Relaxed structures: F-43m AlP(110) on P63mc GaN(11-20)

4 cells of AlP(110) on 3 of GaN(11-20), with [001] along [1-100]; the film is strained by +0.9% and +0.6% in the plane and −0.3% along its normal. The learned potential PET-MAD placed the film on the substrate, for up to three pairs of terminations. DFT then relaxed up to 6 Å on each side of the interface, with the rest of the substrate held and the rest of the film rigid, and the same atoms of each slab alone.

The interface (40 Al, 72 Ga, 72 N and 40 P atoms), relaxed in r2SCAN+rVV10:
224
Lattice="0 5.512 0 -15.5482 0 0 0 0 50.4" pbc="T T F"
N -12.298 0.934 6.89
N -7.115 0.934 6.89
N -1.933 0.934 6.89
N -14.89 4.575 6.891
N -9.708 4.575 6.891
N -4.525 4.575 6.891
Ga -10.491 0.725 7.119
Ga -5.309 0.725 7.119
Ga -0.126 0.725 7.119
Ga -13.083 4.783 7.117
Ga -7.901 4.783 7.117
Ga -2.718 4.783 7.117
Ga -12.957 1.857 8.439
Ga -7.774 1.857 8.439
Ga -2.591 1.857 8.439
Ga -10.367 3.653 8.438
Ga -5.184 3.653 8.438
Ga -0.002 3.653 8.438
N -14.906 1.835 8.477
N -9.723 1.835 8.477
N -4.54 1.835 8.477
N -12.315 3.675 8.477
N -7.133 3.675 8.477
N -1.95 3.675 8.477
N -12.325 0.927 10.067
Ga -10.371 0.911 10.094
N -7.143 0.927 10.067
Ga -5.188 0.911 10.094
N -1.96 0.927 10.067
Ga -0.005 0.911 10.094
N -14.917 4.583 10.066
Ga -12.962 4.6 10.094
N -9.734 4.583 10.066
Ga -7.779 4.6 10.094
N -4.551 4.583 10.066
Ga -2.597 4.6 10.094
N -14.909 1.837 11.661
Ga -12.957 1.837 11.661
N -9.727 1.837 11.661
Ga -7.774 1.837 11.661
N -4.544 1.837 11.661
Ga -2.592 1.837 11.661
N -12.318 3.675 11.661
Ga -10.366 3.675 11.661
N -7.135 3.675 11.661
Ga -5.183 3.675 11.661
N -1.953 3.675 11.661
Ga 0 3.675 11.661
N -12.318 0.919 13.253
Ga -10.366 0.919 13.253
N -7.135 0.919 13.253
Ga -5.183 0.919 13.253
N -1.953 0.919 13.253
Ga 0 0.919 13.253
N -14.909 4.593 13.253
Ga -12.957 4.593 13.253
N -9.727 4.593 13.253
Ga -7.774 4.593 13.253
N -4.544 4.593 13.253
Ga -2.592 4.593 13.253
N -14.909 1.837 14.844
Ga -12.957 1.837 14.844
N -9.727 1.837 14.844
Ga -7.774 1.837 14.844
N -4.544 1.837 14.844
Ga -2.592 1.837 14.844
N -12.318 3.675 14.844
Ga -10.366 3.675 14.844
N -7.135 3.675 14.844
Ga -5.183 3.675 14.844
N -1.953 3.675 14.844
Ga 0 3.675 14.844
N -12.318 0.919 16.435
Ga -10.366 0.919 16.435
N -7.135 0.919 16.435
Ga -5.183 0.919 16.435
N -1.953 0.919 16.435
Ga 0 0.919 16.435
N -14.909 4.593 16.435
Ga -12.957 4.593 16.435
N -9.727 4.593 16.435
Ga -7.774 4.593 16.435
N -4.544 4.593 16.435
Ga -2.592 4.593 16.435
N -14.909 1.837 18.026
Ga -12.957 1.837 18.026
N -9.727 1.837 18.026
Ga -7.774 1.837 18.026
N -4.544 1.837 18.026
Ga -2.592 1.837 18.026
N -12.318 3.675 18.026
Ga -10.366 3.675 18.026
N -7.135 3.675 18.026
Ga -5.183 3.675 18.026
N -1.953 3.675 18.026
Ga 0 3.675 18.026
Ga -15.546 0.904 19.598
N -12.317 0.92 19.599
Ga -10.36 0.924 19.622
N -7.13 0.916 19.589
Ga -5.192 0.913 19.633
N -1.953 0.917 19.619
N -14.911 4.585 19.608
Ga -12.95 4.601 19.605
N -9.726 4.599 19.613
Ga -7.771 4.597 19.606
N -4.543 4.58 19.644
Ga -2.602 4.593 19.618
N -14.912 1.814 21.18
Ga -7.765 1.83 21.195
Ga -12.955 1.853 21.178
N -9.722 1.852 21.205
Ga -2.607 1.852 21.176
Ga 0.002 3.64 21.175
N -12.317 3.679 21.189
Ga -10.364 3.683 21.207
N -7.13 3.665 21.171
Ga -5.191 3.656 21.247
N -1.955 3.688 21.24
N -4.538 1.807 21.261
N -12.343 0.944 22.733
N -7.128 0.889 22.723
N -14.901 4.528 22.748
Ga -12.95 4.63 22.743
Ga -15.485 0.851 22.751
Ga -10.387 0.959 22.806
N -1.898 0.956 22.787
N -9.785 4.621 22.801
Ga -7.816 4.57 22.753
Ga -2.576 4.646 22.814
Ga -5.211 0.857 22.867
N -4.508 4.531 22.891
Ga -2.521 2.022 24.213
N -7.219 3.605 24.3
N -14.883 1.669 24.37
N -9.877 1.897 24.426
Ga -15.309 3.533 24.37
Ga -10.418 3.745 24.438
N -12.481 3.801 24.444
Ga -12.835 1.7 24.496
Ga -7.845 1.738 24.516
N -4.387 1.779 24.486
Ga -5.284 3.556 24.451
N -1.749 3.787 24.492
Al -7.517 5.055 25.609
P -13.572 4.33 25.76
Al -15.152 0.684 25.919
Al -10.848 1.178 25.918
P -1.821 4.952 25.898
Al -4.065 0.86 26.125
P -9.697 4.721 26.387
P -5.406 4.63 26.489
P -15.306 2.003 27.91
Al -13.295 3.312 27.946
P -7.523 1.92 27.955
Al -1.689 3.472 27.959
P -11.346 2.029 28.088
P -3.569 2.047 28.07
Al -9.391 3.324 28.242
Al -5.639 3.229 28.305
Al -15.271 0.653 29.922
Al -7.513 0.685 29.927
P -13.361 4.746 29.877
P -1.638 4.766 29.93
Al -11.401 0.596 29.955
Al -3.584 0.6 29.97
P -9.433 4.813 30.041
P -5.558 4.812 30.033
P -15.279 2.01 31.883
P -11.392 2.01 31.883
P -7.505 2.01 31.883
P -3.618 2.01 31.883
Al -13.336 3.381 31.883
Al -9.449 3.381 31.883
Al -5.562 3.381 31.883
Al -1.675 3.381 31.883
Al -15.279 0.625 33.808
Al -11.392 0.625 33.808
Al -7.505 0.625 33.808
Al -3.618 0.625 33.808
P -13.336 4.766 33.809
P -9.449 4.766 33.809
P -5.562 4.766 33.809
P -1.675 4.766 33.809
P -15.279 2.01 35.734
P -11.392 2.01 35.734
P -7.505 2.01 35.734
P -3.618 2.01 35.734
Al -13.336 3.381 35.734
Al -9.449 3.381 35.734
Al -5.562 3.381 35.734
Al -1.675 3.381 35.734
Al -15.279 0.625 37.659
Al -11.392 0.625 37.659
Al -7.505 0.625 37.659
Al -3.618 0.625 37.659
P -13.336 4.766 37.659
P -9.449 4.766 37.659
P -5.562 4.766 37.659
P -1.675 4.766 37.659
P -15.279 1.989 39.596
P -11.392 1.989 39.596
P -7.505 1.989 39.596
P -3.618 1.989 39.596
Al -13.334 3.365 39.558
Al -9.447 3.365 39.558
Al -5.56 3.365 39.558
Al -1.673 3.365 39.558
P -13.336 4.769 41.488
P -9.449 4.769 41.488
P -5.562 4.769 41.488
P -1.675 4.769 41.488
Al -15.279 0.625 41.577
Al -11.392 0.625 41.577
Al -7.505 0.625 41.577
Al -3.618 0.625 41.577
Al -13.34 2.977 42.981
Al -9.453 2.977 42.981
Al -5.566 2.977 42.981
Al -1.679 2.977 42.981
P -15.284 1.877 43.583
P -11.397 1.877 43.583
P -7.51 1.877 43.583
P -3.623 1.877 43.583

The strained slab of F-43m AlP(110) alone (40 Al and 40 P atoms), relaxed in r2SCAN+rVV10:
80
Lattice="0 5.512 0 -15.5482 0 0 0 0 30.72" pbc="T T F"
P -13.352 4.623 6.546
P -9.464 4.623 6.545
P -5.578 4.624 6.546
P -1.692 4.622 6.546
Al -15.295 0.211 7.146
Al -11.407 0.212 7.148
Al -7.521 0.213 7.147
Al -3.634 0.212 7.149
P -15.292 2.003 8.64
P -11.405 2.004 8.641
P -7.517 2.005 8.641
P -3.631 2.005 8.642
Al -13.348 3.374 8.552
Al -9.459 3.375 8.552
Al -5.573 3.375 8.553
Al -1.685 3.374 8.553
P -13.348 4.735 10.536
P -9.461 4.736 10.537
P -5.574 4.737 10.538
P -1.686 4.735 10.537
Al -15.29 0.604 10.575
Al -11.403 0.603 10.574
Al -7.517 0.604 10.574
Al -3.628 0.604 10.574
P -15.291 2.001 12.475
P -11.404 2.001 12.475
P -7.517 2.001 12.475
P -3.63 2.001 12.475
Al -13.348 3.372 12.475
Al -9.461 3.372 12.475
Al -5.574 3.372 12.475
Al -1.687 3.372 12.475
Al -15.291 0.616 14.4
Al -11.404 0.616 14.4
Al -7.517 0.616 14.4
Al -3.63 0.616 14.4
P -13.348 4.757 14.4
P -9.461 4.757 14.4
P -5.574 4.757 14.4
P -1.687 4.757 14.4
P -15.291 2.001 16.326
P -11.404 2.001 16.326
P -7.517 2.001 16.326
P -3.63 2.001 16.326
Al -13.348 3.372 16.325
Al -9.461 3.372 16.325
Al -5.574 3.372 16.325
Al -1.687 3.372 16.325
Al -15.291 0.616 18.251
Al -11.404 0.616 18.251
Al -7.517 0.616 18.251
Al -3.63 0.616 18.251
P -13.348 4.757 18.251
P -9.461 4.757 18.251
P -5.574 4.757 18.251
P -1.687 4.757 18.251
Al -13.346 3.357 20.15
Al -9.459 3.357 20.15
Al -5.572 3.357 20.15
Al -1.685 3.357 20.15
P -15.291 1.98 20.187
P -11.404 1.98 20.187
P -7.517 1.98 20.187
P -3.63 1.98 20.187
P -13.348 4.761 22.08
P -9.461 4.761 22.08
P -5.574 4.761 22.08
P -1.687 4.761 22.08
Al -15.291 0.617 22.169
Al -11.404 0.617 22.169
Al -7.516 0.617 22.169
Al -3.629 0.617 22.169
Al -13.352 2.969 23.573
Al -9.465 2.969 23.573
Al -5.578 2.969 23.573
Al -1.691 2.969 23.573
P -15.296 1.868 24.175
P -11.409 1.868 24.175
P -7.522 1.868 24.175
P -3.635 1.868 24.175
